Relaxed structures: Ni(111) on NaTaO3(120) (orthorhombic perovskite structure)

The metal film is strained to fit the substrate, and the learned potential PET-MAD placed it. DFT then relaxed the substrate's upper half and the film's two nearest planes, with the rest of the film rigid.

The substrate's slab alone (24 Na, 72 O and 24 Ta atoms), relaxed in r2SCAN+rVV10:
120
Lattice="0 10.8696 0 -13.4578 0 0 0 0 28.2856" pbc="T T F"
O -7.505 2.394 5.5
O -7.505 7.829 5.5
O -0.742 2.778 5.554
O -0.742 8.213 5.554
Na -9.677 2.643 6.118
Na -9.677 8.078 6.118
Na -2.933 2.764 6.199
Na -2.933 8.198 6.199
O -9.87 4.863 6.743
O -9.87 10.298 6.743
O -3.122 0.544 6.775
O -3.122 5.979 6.775
O -5.266 4.085 6.868
O -5.266 9.519 6.868
Ta -13.196 2.761 7.011
Ta -6.6 2.755 6.979
Ta -13.196 8.196 7.011
Ta -6.6 8.19 6.979
O -11.685 1.618 7.057
O -11.685 7.053 7.057
O -12.685 4.512 7.475
O -12.685 9.947 7.475
O -5.806 1.216 7.7
O -5.806 6.651 7.7
Ta -10.954 5.404 8.044
Ta -4.253 5.406 8.034
Ta -10.954 10.839 8.044
Ta -4.253 10.84 8.034
Na -1.227 0.015 8.257
O -7.878 3.179 8.258
Na -1.227 5.45 8.257
O -7.878 8.614 8.258
O -0.876 2.279 8.396
O -0.876 7.713 8.396
Na -7.748 0.028 8.475
Na -7.748 5.463 8.475
O -3.192 3.898 8.657
O -3.192 9.332 8.657
O -9.702 1.158 8.953
O -9.702 6.592 8.953
O -10.445 3.878 9.247
O -10.445 9.313 9.247
O -3.39 1.219 9.373
O -3.39 6.654 9.373
O -5.603 4.974 9.793
O -5.603 10.409 9.793
O -12.241 0.422 9.888
O -12.241 5.857 9.888
Na -12.334 2.703 10.043
Ta -9.039 2.717 9.982
Ta -2.276 2.718 9.986
Na -12.334 8.138 10.043
Ta -9.039 8.152 9.982
Ta -2.276 8.153 9.986
Na -5.39 2.648 10.107
Na -5.39 8.083 10.107
O -1.087 4.294 10.298
O -1.087 9.729 10.298
O -7.465 1.577 10.545
O -7.465 7.011 10.545
O -8.152 4.29 10.794
O -8.153 9.725 10.796
O -1.103 1.556 11.022
O -1.101 6.992 11.021
Na -10.232 5.359 11.236
Na -10.233 10.793 11.229
Ta -6.576 0.001 11.334
Ta -13.341 5.436 11.331
Ta -6.577 5.436 11.335
Na -3.274 5.426 11.275
Ta -13.341 10.868 11.333
Na -3.272 10.859 11.275
O -3.373 3.147 11.428
O -3.373 8.581 11.428
O -10.009 2.257 11.526
O -10.006 7.698 11.53
O -12.271 3.912 11.935
O -12.259 9.352 11.94
O -5.161 1.159 12.068
O -5.161 6.591 12.068
O -5.928 3.874 12.378
O -5.922 9.304 12.363
O -12.394 1.161 12.66
O -12.385 6.594 12.656
Na -7.902 8.214 12.849
Na -7.901 2.777 12.879
O -1.271 5.01 12.941
O -1.27 10.441 12.946
Na -0.951 2.737 13.039
O -7.708 0.477 13.065
O -7.721 5.921 13.056
Na -0.945 8.168 13.06
Ta -11.377 2.703 13.278
Ta -4.669 2.681 13.271
Ta -11.372 8.134 13.285
Ta -4.671 8.117 13.273
O -9.922 4.089 13.516
O -9.902 9.502 13.55
O -2.933 1.799 13.847
O -2.934 7.238 13.85
O -3.933 4.34 14.241
O -3.946 9.775 14.247
Ta -2.438 0.045 14.311
Ta -9.016 0.09 14.32
Ta -9.02 5.521 14.316
Ta -2.428 5.485 14.31
O -10.24 1.521 14.45
O -12.526 3.224 14.545
O -10.253 6.943 14.471
O -12.531 8.655 14.543
O -5.732 2.143 14.588
O -5.745 7.568 14.575
Na -5.951 5.322 15.127
Na -12.758 10.846 15.146
Na -12.739 5.415 15.158
Na -5.954 10.79 15.198
O -1.47 0.035 15.792
O -8.127 5.013 15.759
O -1.453 5.481 15.786
O -8.141 10.52 15.794

The substrate's slab alone (24 Na, 72 O and 24 Ta atoms), relaxed in r2SCAN+rVV10:
120
Lattice="0 10.8696 0 -13.4578 0 0 0 0 28.2856" pbc="T T F"
O -7.505 2.394 5.5
O -7.505 7.829 5.5
O -0.742 2.778 5.554
O -0.742 8.213 5.554
Na -9.677 2.643 6.118
Na -9.677 8.078 6.118
Na -2.933 2.764 6.199
Na -2.933 8.198 6.199
O -9.87 4.863 6.743
O -9.87 10.298 6.743
O -3.122 0.544 6.775
O -3.122 5.979 6.775
O -5.266 4.085 6.868
O -5.266 9.519 6.868
Ta -13.196 2.761 7.011
Ta -6.6 2.755 6.979
Ta -13.196 8.196 7.011
Ta -6.6 8.19 6.979
O -11.685 1.618 7.057
O -11.685 7.053 7.057
O -12.685 4.512 7.475
O -12.685 9.947 7.475
O -5.806 1.216 7.7
O -5.806 6.651 7.7
Ta -10.954 5.404 8.044
Ta -4.253 5.406 8.034
Ta -10.954 10.839 8.044
Ta -4.253 10.84 8.034
Na -1.227 0.015 8.257
O -7.878 3.179 8.258
Na -1.227 5.45 8.257
O -7.878 8.614 8.258
O -0.876 2.279 8.396
O -0.876 7.713 8.396
Na -7.748 0.028 8.475
Na -7.748 5.463 8.475
O -3.192 3.898 8.657
O -3.192 9.332 8.657
O -9.702 1.158 8.953
O -9.702 6.592 8.953
O -10.445 3.878 9.247
O -10.445 9.313 9.247
O -3.39 1.219 9.373
O -3.39 6.654 9.373
O -5.603 4.974 9.793
O -5.603 10.409 9.793
O -12.241 0.422 9.888
O -12.241 5.857 9.888
Na -12.334 2.703 10.043
Ta -9.039 2.717 9.982
Ta -2.276 2.718 9.986
Na -12.334 8.138 10.043
Ta -9.039 8.152 9.982
Ta -2.276 8.153 9.986
Na -5.39 2.648 10.107
Na -5.39 8.083 10.107
O -1.087 4.294 10.298
O -1.087 9.729 10.298
O -7.465 1.577 10.545
O -7.465 7.011 10.545
O -8.15 4.285 10.798
O -8.15 9.72 10.798
O -1.111 1.55 11.015
O -1.111 6.984 11.015
Na -10.223 5.365 11.213
Na -10.223 10.8 11.213
Ta -6.574 0.001 11.337
Ta -13.34 5.434 11.332
Ta -6.574 5.435 11.337
Na -3.271 5.428 11.279
Ta -13.34 10.868 11.332
Na -3.271 10.863 11.279
O -3.373 3.147 11.429
O -3.373 8.582 11.429
O -10.014 2.254 11.523
O -10.014 7.689 11.523
O -12.225 3.939 11.944
O -12.225 9.374 11.944
O -5.169 1.164 12.07
O -5.169 6.599 12.07
O -5.91 3.881 12.374
O -5.91 9.316 12.374
O -12.432 1.192 12.65
O -12.432 6.627 12.65
Na -7.868 2.751 12.836
Na -7.868 8.186 12.836
O -1.271 4.989 12.932
O -1.271 10.424 12.932
O -7.738 0.469 13.06
Na -0.934 2.726 13.052
O -7.738 5.903 13.06
Na -0.934 8.161 13.052
Ta -11.362 2.692 13.284
Ta -4.658 2.687 13.275
Ta -11.362 8.127 13.284
Ta -4.658 8.121 13.275
O -9.817 3.945 13.612
O -9.817 9.38 13.612
O -2.927 1.787 13.837
O -2.927 7.222 13.837
Ta -9.017 0.043 14.335
Ta -2.412 0.041 14.311
O -3.922 4.33 14.266
Ta -9.017 5.478 14.335
Ta -2.412 5.475 14.311
O -3.922 9.765 14.266
O -10.349 1.375 14.447
O -10.349 6.81 14.447
O -12.493 3.259 14.545
O -12.493 8.694 14.545
O -5.737 2.145 14.579
O -5.737 7.58 14.579
Na -12.685 0.036 15.134
Na -12.685 5.471 15.134
Na -5.94 5.361 15.19
Na -5.94 10.796 15.19
O -1.413 0.066 15.772
O -8.114 5.114 15.812
O -1.413 5.5 15.772
O -8.114 10.549 15.812

The strained film alone (112 Ni atoms), relaxed in r2SCAN+rVV10:
112
Lattice="0 10.8696 0 -13.4578 0 0 0 0 28.2856" pbc="T T F"
Ni -13.067 0.365 18.056
Ni -10.664 0.753 18.056
Ni -8.261 1.142 18.056
Ni -5.857 1.53 18.056
Ni -3.454 1.918 18.056
Ni -1.051 2.306 18.056
Ni -12.106 2.694 18.056
Ni -9.703 3.083 18.056
Ni -7.299 3.471 18.056
Ni -4.896 3.859 18.056
Ni -2.493 4.247 18.056
Ni -0.09 4.635 18.056
Ni -11.145 5.024 18.056
Ni -8.741 5.412 18.056
Ni -6.338 5.8 18.056
Ni -3.935 6.188 18.056
Ni -1.532 6.576 18.056
Ni -12.586 6.965 18.056
Ni -10.183 7.353 18.056
Ni -7.78 7.741 18.056
Ni -5.377 8.129 18.056
Ni -2.974 8.517 18.056
Ni -0.57 8.905 18.056
Ni -11.625 9.294 18.056
Ni -9.222 9.682 18.056
Ni -6.819 10.07 18.056
Ni -4.416 10.458 18.056
Ni -2.012 10.847 18.056
Ni -9.356 0.228 20.036
Ni -6.953 0.616 20.036
Ni -4.55 1.004 20.036
Ni -2.146 1.392 20.036
Ni -13.201 1.781 20.036
Ni -10.798 2.169 20.036
Ni -8.395 2.557 20.036
Ni -5.992 2.945 20.036
Ni -3.588 3.333 20.036
Ni -1.185 3.722 20.036
Ni -12.24 4.11 20.036
Ni -9.837 4.498 20.036
Ni -7.434 4.886 20.036
Ni -5.03 5.274 20.036
Ni -2.627 5.663 20.036
Ni -0.224 6.051 20.036
Ni -11.279 6.439 20.036
Ni -8.875 6.827 20.036
Ni -6.472 7.215 20.036
Ni -4.069 7.604 20.036
Ni -1.666 7.992 20.036
Ni -12.72 8.38 20.036
Ni -10.317 8.768 20.036
Ni -7.914 9.156 20.036
Ni -5.511 9.545 20.036
Ni -3.108 9.933 20.036
Ni -0.705 10.321 20.036
Ni -11.759 10.709 20.036
Ni -5.644 0.09 22.025
Ni -3.241 0.478 22.025
Ni -0.838 0.866 22.025
Ni -11.892 1.254 22.025
Ni -9.489 1.642 22.025
Ni -7.086 2.031 22.025
Ni -4.683 2.419 22.025
Ni -2.28 2.807 22.025
Ni -13.334 3.195 22.025
Ni -10.931 3.583 22.025
Ni -8.528 3.972 22.025
Ni -6.125 4.36 22.025
Ni -3.722 4.748 22.025
Ni -1.318 5.136 22.025
Ni -12.373 5.524 22.025
Ni -9.97 5.913 22.025
Ni -7.567 6.301 22.025
Ni -5.163 6.689 22.025
Ni -2.76 7.077 22.025
Ni -0.357 7.465 22.025
Ni -11.412 7.854 22.025
Ni -9.009 8.242 22.025
Ni -6.605 8.63 22.025
Ni -4.202 9.018 22.025
Ni -1.799 9.406 22.025
Ni -12.854 9.795 22.025
Ni -10.45 10.183 22.025
Ni -8.047 10.571 22.025
Ni -13.014 0.348 24.026
Ni -10.611 0.737 24.026
Ni -8.207 1.125 24.026
Ni -5.804 1.513 24.026
Ni -3.401 1.901 24.026
Ni -0.998 2.289 24.026
Ni -12.052 2.678 24.026
Ni -9.649 3.066 24.026
Ni -7.246 3.454 24.026
Ni -4.843 3.842 24.026
Ni -2.44 4.23 24.026
Ni -0.037 4.619 24.026
Ni -11.091 5.007 24.026
Ni -8.688 5.395 24.026
Ni -6.285 5.783 24.026
Ni -3.882 6.171 24.026
Ni -1.479 6.56 24.026
Ni -12.533 6.948 24.026
Ni -10.13 7.336 24.026
Ni -7.727 7.724 24.026
Ni -5.324 8.112 24.026
Ni -2.92 8.501 24.026
Ni -0.517 8.889 24.026
Ni -11.572 9.277 24.026
Ni -9.169 9.665 24.026
Ni -6.766 10.053 24.026
Ni -4.362 10.442 24.026
Ni -1.959 10.83 24.026
